Relaxed structures from a DFT study of the etch step HCl(g) → Cl (on 1 Ni) + H (on 1 O) (HCl splitting its H-Cl bond, starting over Ni and O) on bare NiO(100)

They can include metastable forms and reference structures, such as a clean host or a free molecule. Learned potentials proposed many of the starting structures, and made any amorphous part.

A slab (ClHNi48O48), relaxed in r2SCAN+rVV10 with the first 32 atoms held:
98
Lattice="11.7369 0 0 0 11.7369 0 0 0 20" pbc="T T F"
O 1.479 1.464 6
O 4.413 1.464 6
O 7.348 1.464 6
O 10.282 1.464 6
Ni 0.016 2.931 6.016
Ni 2.951 2.931 6.016
Ni 5.885 2.931 6.016
Ni 8.819 2.931 6.016
O 1.479 4.398 6
O 4.413 4.398 6
O 7.348 4.398 6
O 10.282 4.398 6
Ni 0.016 5.865 6.016
Ni 2.951 5.865 6.016
Ni 5.885 5.865 6.016
Ni 8.819 5.865 6.016
O 1.479 7.332 6
O 4.413 7.332 6
O 7.348 7.332 6
O 10.282 7.332 6
Ni 0.016 8.799 6.016
Ni 2.951 8.799 6.016
Ni 5.885 8.799 6.016
Ni 8.819 8.799 6.016
O 1.479 10.266 6
O 4.413 10.266 6
O 7.348 10.266 6
O 10.282 10.266 6
Ni 0.016 11.733 6.016
Ni 2.951 11.733 6.016
Ni 5.885 11.733 6.016
Ni 8.819 11.733 6.016
Ni 10.276 10.279 8.036
Ni 1.465 1.463 8.057
Ni 4.398 1.464 8.058
Ni 7.331 1.465 8.053
Ni 10.274 1.462 8.058
O -0.001 2.936 8.057
O 2.937 2.935 8.052
O 5.867 2.931 8.056
O 8.793 2.932 8.052
Ni 1.466 4.396 8.058
Ni 4.4 4.398 8.055
Ni 7.333 4.397 8.058
Ni 10.268 4.395 8.056
O 2.932 5.865 8.055
O 5.867 5.865 8.056
O 8.799 5.868 8.058
O 11.734 5.868 8.055
Ni 1.467 7.33 8.052
Ni 4.399 7.329 8.058
Ni 7.331 7.329 8.055
Ni 10.267 7.33 8.065
O 2.935 8.791 8.052
O 5.869 8.795 8.058
O 8.82 8.819 8.077
O 11.711 8.812 8.073
Ni 1.464 10.271 8.059
Ni 4.397 10.266 8.056
Ni 7.329 10.264 8.063
O 2.937 11.735 8.058
O 5.868 11.732 8.056
O 8.812 11.709 8.07
O 11.721 11.721 8.089
Ni 8.732 0.044 10.104
O 1.49 1.502 10.085
O 4.389 1.464 10.114
O 7.305 1.47 10.106
O 10.223 1.474 10.072
Ni 2.923 2.937 10.101
Ni 5.844 2.932 10.101
Ni 8.786 2.934 10.099
Ni 11.718 2.927 10.106
O 1.452 4.4 10.114
O 4.388 4.399 10.113
O 7.317 4.395 10.117
O 10.256 4.394 10.111
Ni 8.784 5.844 10.103
Ni 11.718 5.848 10.101
Ni 2.918 5.858 10.101
Ni 5.841 5.855 10.103
O 1.46 7.316 10.105
O 4.386 7.327 10.116
O 7.302 7.312 10.112
O 10.256 7.318 10.122
Ni 0.035 8.747 10.111
Ni 8.713 8.732 10.122
Ni 2.922 8.798 10.098
Ni 5.83 8.798 10.102
O 1.469 10.234 10.075
O 4.384 10.267 10.111
O 7.305 10.267 10.12
Ni 2.914 11.732 10.107
Ni 5.834 11.733 10.101
Ni 0.07 0.068 10.253
O 10.156 10.164 10.317
H 10.394 10.405 11.261
Cl 11.499 11.493 12.507
